Relaxed crystal structures

YCr2Se4 (C2/m), relaxed in HSE06:
{"group": "C2/m", "cell": {"a": 13.041, "b": 3.938, "c": 6.524, "beta": 101.11}, "sites": [["Cr", "4i", 0.2535, 0, 0.743], ["Y", "2a", 0, 0, 0], ["Se", "4i", 0.1431, 0, 0.3794], ["Se", "4i", 0.3641, 0, 0.1153]]}
